Relaxed crystal structures

Ti3N4H (Cm), relaxed in r2SCAN:
{"group": "Cm", "cell": {"a": 9.818, "b": 2.968, "c": 5.205, "beta": 100.04}, "sites": [["Ti", "2a", 0.2655, 0, 0.7633], ["Ti", "2a", 0.7417, 0, 0.2447], ["Ti", "2a", 0.5127, 0, 0.5386], ["N", "2a", 0.1331, 0, 0.4033], ["N", "2a", 0.879, 0, 0.6263], ["N", "2a", 0.3706, 0, 0.1477], ["N", "2a", 0.6421, 0, 0.8756], ["H", "2a", 0.4613, 0, 0.0735]]}

Ti7N8 (Fmm2), relaxed in r2SCAN:
{"group": "Fmm2", "cell": {"a": 11.944, "b": 16.881, "c": 11.861}, "sites": [["Ti", "8d", 0.1273, 0, 0.375], ["Ti", "8d", 0.1345, 0, 0.6355], ["Ti", "8d", 0.115, 0, 0.9052], ["Ti", "8c", 0, 0.118, 0.2371], ["Ti", "8c", 0, 0.1195, 0.5056], ["Ti", "8c", 0, 0.1235, 0.767], ["Ti", "16e", 0.2412, 0.125, 0.0123], ["Ti", "16e", 0.2471, 0.12, 0.2574], ["Ti", "16e", 0.1223, 0.2518, 0.1311], ["Ti", "16e", 0.1221, 0.2514, 0.3853], ["N", "4a", 0, 0, 1.0004], ["N", "4a", 0, 0, 0.2664], ["N", "4a", 0, 0, 0.5094], ["N", "4a", 0, 0, 0.7627], ["N", "8d", 0.2554, 0, 1.0067], ["N", "8d", 0.2543, 0, 0.2629], ["N", "16e", 0.1302, 0.1321, 0.1368], ["N", "16e", 0.124, 0.124, 0.3806], ["N", "16e", 0.1257, 0.1235, 0.6341], ["N", "16e", 0.1288, 0.126, 0.8811], ["N", "8c", 0, 0.257, 0.0077], ["N", "8c", 0, 0.2492, 0.258], ["N", "8b", 0.25, 0.25, 0.0082], ["N", "8b", 0.25, 0.25, 0.2597]]}

Ti19N21 (Cm), relaxed in r2SCAN:
{"group": "Cm", "cell": {"a": 15.223, "b": 12.632, "c": 9.45, "beta": 119.78}, "sites": [["Ti", "2a", 0, 0, 0.5], ["Ti", "2a", 0.2128, 0, 0.5429], ["Ti", "2a", 0.2827, 0, 0.9108], ["Ti", "2a", 0.356, 0, 0.2783], ["Ti", "2a", 0.4342, 0, 0.6416], ["Ti", "2a", 0.5009, 0, -0.0086], ["Ti", "2a", 0.568, 0, 0.3375], ["Ti", "2a", 0.6428, 0, 0.695], ["Ti", "2a", 0.7116, 0, 0.0591], ["Ti", "2a", 0.7795, 0, 0.4156], ["Ti", "2a", 0.8739, 0, 0.7942], ["Ti", "2a", 0.9387, 0, 0.1243], ["Ti", "4b", 0.0716, 0.1621, 0.3305], ["Ti", "4b", 0.1431, 0.1623, 0.7003], ["Ti", "4b", 0.1973, 0.1544, 0.0556], ["Ti", "4b", 0.2855, 0.1637, 0.4169], ["Ti", "4b", 0.3625, 0.1689, 0.7777], ["Ti", "4b", 0.4286, 0.1711, 0.1279], ["Ti", "4b", 0.5005, 0.1682, 0.4912], ["Ti", "4b", 0.5714, 0.1673, 0.8499], ["Ti", "4b", 0.6376, 0.166, 0.1959], ["Ti", "4b", 0.7114, 0.1668, 0.5514], ["Ti", "4b", 0.7903, 0.1669, 0.9169], ["Ti", "4b", 0.8537, 0.1661, 0.2782], ["Ti", "4b", 0.9354, 0.1627, 0.6496], ["N", "2a", 0.9865, 0, 0.9862], ["N", "2a", 0.0685, 0, 0.3492], ["N", "2a", 0.1467, 0, 0.6943], ["N", "2a", 0.2238, 0, 0.0609], ["N", "2a", 0.2933, 0, 0.4248], ["N", "2a", 0.357, 0, 0.7723], ["N", "2a", 0.4264, 0, 0.1275], ["N", "2a", 0.5003, 0, 0.4877], ["N", "2a", 0.5744, 0, 0.8473], ["N", "2a", 0.6418, 0, 0.2009], ["N", "2a", 0.7118, 0, 0.5581], ["N", "2a", 0.786, 0, 0.9177], ["N", "2a", 0.8551, 0, 0.2774], ["N", "2a", 0.9241, 0, 0.6271], ["N", "4b", -0.0009, 0.1659, 0.489], ["N", "4b", 0.0753, 0.173, 0.8374], ["N", "4b", 0.1486, 0.1728, 0.2118], ["N", "4b", 0.2137, 0.1664, 0.5563], ["N", "4b", 0.2848, 0.1667, 0.9161], ["N", "4b", 0.3546, 0.1666, 0.2705], ["N", "4b", 0.4304, 0.1687, 0.6327], ["N", "4b", 0.4983, 0.1639, -0.013], ["N", "4b", 0.5684, 0.1687, 0.3423], ["N", "4b", 0.6443, 0.1668, 0.7034], ["N", "4b", 0.7144, 0.1696, 0.0603], ["N", "4b", 0.7859, 0.1667, 0.4193], ["N", "4b", 0.8512, 0.167, 0.7659], ["N", "4b", 0.9241, 0.1667, 0.1371]]}

Ti7N8 (R3m), relaxed in r2SCAN:
{"group": "R3m", "cell": {"a": 11.918, "c": 14.542}, "sites": [["Ti", "3a", 0, 0, 0.238], ["Ti", "9b", 0.0795, 0.9205, 0.9282], ["Ti", "9b", 0.084, 0.916, 0.4204], ["Ti", "9b", 0.2513, 0.7487, 0.2593], ["Ti", "9b", 0.1608, 0.8392, 0.0882], ["Ti", "9b", 0.8366, 0.1634, 0.9258], ["Ti", "18c", 0.7536, 0.7494, 0.2503], ["Ti", "18c", 0.9111, 0.5827, 0.0897], ["N", "3a", 0, 0, 0.9917], ["N", "3a", 0, 0, 0.5043], ["N", "9b", 0.8293, 0.1707, 0.1743], ["N", "9b", 0.1671, 0.8329, 0.3391], ["N", "9b", 0.087, 0.913, 0.1769], ["N", "9b", 0.9171, 0.0829, 0.3362], ["N", "9b", 0.9137, 0.0863, 0.8407], ["N", "9b", 0.752, 0.248, 0.0029], ["N", "18c", 0.253, 0.2548, 0.0033], ["N", "18c", 0.0832, 0.4162, 0.1713]]}

Ti7N8 (P4/mmm), relaxed in r2SCAN:
{"group": "P4/mmm", "cell": {"a": 2.96, "c": 17.139}, "sites": [["Ti", "2g", 0, 0, 0.1029], ["Ti", "2h", 0.5, 0.5, 0.2456], ["Ti", "2g", 0, 0, 0.3766], ["Ti", "1d", 0.5, 0.5, 0.5], ["N", "1a", 0, 0, 0], ["N", "2h", 0.5, 0.5, 0.1296], ["N", "2g", 0, 0, 0.2514], ["N", "2h", 0.5, 0.5, 0.3749], ["N", "1b", 0, 0, 0.5]]}

Ti6N7 (Cm), relaxed in r2SCAN:
{"group": "Cm", "cell": {"a": 15.18, "b": 12.601, "c": 9.417, "beta": 119.77}, "sites": [["Ti", "2a", 0, 0, 0.5], ["Ti", "2a", 0.2112, 0, 0.5392], ["Ti", "2a", 0.2823, 0, 0.9087], ["Ti", "2a", 0.3617, 0, 0.2741], ["Ti", "2a", 0.4317, 0, 0.6378], ["Ti", "2a", 0.5076, 0, 0.0023], ["Ti", "2a", 0.648, 0, 0.6991], ["Ti", "2a", 0.7744, 0, 0.4039], ["Ti", "2a", 0.8774, 0, 0.7929], ["Ti", "2a", 0.9343, 0, 0.119], ["Ti", "4b", 0.0703, 0.1605, 0.3246], ["Ti", "4b", 0.1454, 0.1643, 0.6992], ["Ti", "4b", 0.1958, 0.1538, 0.0538], ["Ti", "4b", 0.2855, 0.1647, 0.4129], ["Ti", "4b", 0.3658, 0.1703, 0.7809], ["Ti", "4b", 0.431, 0.166, 0.1304], ["Ti", "4b", 0.5034, 0.1644, 0.4859], ["Ti", "4b", 0.5767, 0.1629, 0.8552], ["Ti", "4b", 0.6397, 0.1594, 0.1965], ["Ti", "4b", 0.7103, 0.1607, 0.5469], ["Ti", "4b", 0.7902, 0.1626, 0.9172], ["Ti", "4b", 0.8503, 0.1608, 0.2688], ["Ti", "4b", 0.937, 0.1626, 0.6477], ["N", "2a", 0.9891, 0, 0.9891], ["N", "2a", 0.0693, 0, 0.3481], ["N", "2a", 0.1483, 0, 0.6919], ["N", "2a", 0.2264, 0, 0.0604], ["N", "2a", 0.2943, 0, 0.424], ["N", "2a", 0.3579, 0, 0.7712], ["N", "2a", 0.4247, 0, 0.1211], ["N", "2a", 0.4995, 0, 0.4922], ["N", "2a", 0.5696, 0, 0.8385], ["N", "2a", 0.6416, 0, 0.1997], ["N", "2a", 0.7171, 0, 0.5623], ["N", "2a", 0.789, 0, 0.9098], ["N", "2a", 0.8614, 0, 0.2857], ["N", "2a", 0.9273, 0, 0.6271], ["N", "4b", 0.0003, 0.1663, 0.4875], ["N", "4b", 0.0761, 0.1748, 0.8346], ["N", "4b", 0.1498, 0.1724, 0.2116], ["N", "4b", 0.2145, 0.1667, 0.5535], ["N", "4b", 0.286, 0.1664, 0.9138], ["N", "4b", 0.3563, 0.1662, 0.2707], ["N", "4b", 0.432, 0.1676, 0.632], ["N", "4b", 0.5005, 0.1628, -0.0133], ["N", "4b", 0.5701, 0.1748, 0.3423], ["N", "4b", 0.6451, 0.1657, 0.7013], ["N", "4b", 0.7154, 0.1774, 0.0589], ["N", "4b", 0.7866, 0.1659, 0.4169], ["N", "4b", 0.8528, 0.1678, 0.7648], ["N", "4b", 0.9247, 0.1666, 0.136]]}

Ti6N7 (Cm), relaxed in revTPSS:
{"group": "Cm", "cell": {"a": 15.163, "b": 12.61, "c": 9.41, "beta": 119.76}, "sites": [["Ti", "2a", 0, 0, 0.5], ["Ti", "2a", 0.2116, 0, 0.5423], ["Ti", "2a", 0.2821, 0, 0.9101], ["Ti", "2a", 0.361, 0, 0.2747], ["Ti", "2a", 0.4314, 0, 0.6383], ["Ti", "2a", 0.5066, 0, 0.0014], ["Ti", "2a", 0.6477, 0, 0.702], ["Ti", "2a", 0.7753, 0, 0.406], ["Ti", "2a", 0.876, 0, 0.7934], ["Ti", "2a", 0.9337, 0, 0.121], ["Ti", "4b", 0.0706, 0.161, 0.3285], ["Ti", "4b", 0.1443, 0.1643, 0.7005], ["Ti", "4b", 0.1979, 0.1551, 0.0554], ["Ti", "4b", 0.2854, 0.1647, 0.4145], ["Ti", "4b", 0.364, 0.1696, 0.7803], ["Ti", "4b", 0.431, 0.1662, 0.1311], ["Ti", "4b", 0.503, 0.1639, 0.4872], ["Ti", "4b", 0.5754, 0.1634, 0.8551], ["Ti", "4b", 0.6401, 0.16, 0.1981], ["Ti", "4b", 0.7105, 0.161, 0.5492], ["Ti", "4b", 0.7896, 0.1629, 0.919], ["Ti", "4b", 0.8512, 0.1611, 0.2709], ["Ti", "4b", 0.9355, 0.1631, 0.6464], ["N", "2a", 0.9892, 0, 0.9902], ["N", "2a", 0.0696, 0, 0.3489], ["N", "2a", 0.1472, 0, 0.6945], ["N", "2a", 0.2252, 0, 0.0617], ["N", "2a", 0.2928, 0, 0.4231], ["N", "2a", 0.3575, 0, 0.7728], ["N", "2a", 0.4255, 0, 0.1236], ["N", "2a", 0.4997, 0, 0.4925], ["N", "2a", 0.5704, 0, 0.8413], ["N", "2a", 0.6416, 0, 0.2006], ["N", "2a", 0.7167, 0, 0.5635], ["N", "2a", 0.788, 0, 0.9124], ["N", "2a", 0.8606, 0, 0.2841], ["N", "2a", 0.9271, 0, 0.6281], ["N", "4b", 0, 0.1666, 0.4874], ["N", "4b", 0.0752, 0.1739, 0.8365], ["N", "4b", 0.149, 0.1722, 0.2118], ["N", "4b", 0.2145, 0.1671, 0.5559], ["N", "4b", 0.2854, 0.1665, 0.9164], ["N", "4b", 0.3558, 0.1665, 0.2709], ["N", "4b", 0.4315, 0.1676, 0.6323], ["N", "4b", 0.5003, 0.1641, -0.012], ["N", "4b", 0.5702, 0.1732, 0.3438], ["N", "4b", 0.6447, 0.1661, 0.7026], ["N", "4b", 0.7153, 0.1758, 0.06], ["N", "4b", 0.7868, 0.166, 0.4187], ["N", "4b", 0.8532, 0.1676, 0.7675], ["N", "4b", 0.9254, 0.1671, 0.1361]]}
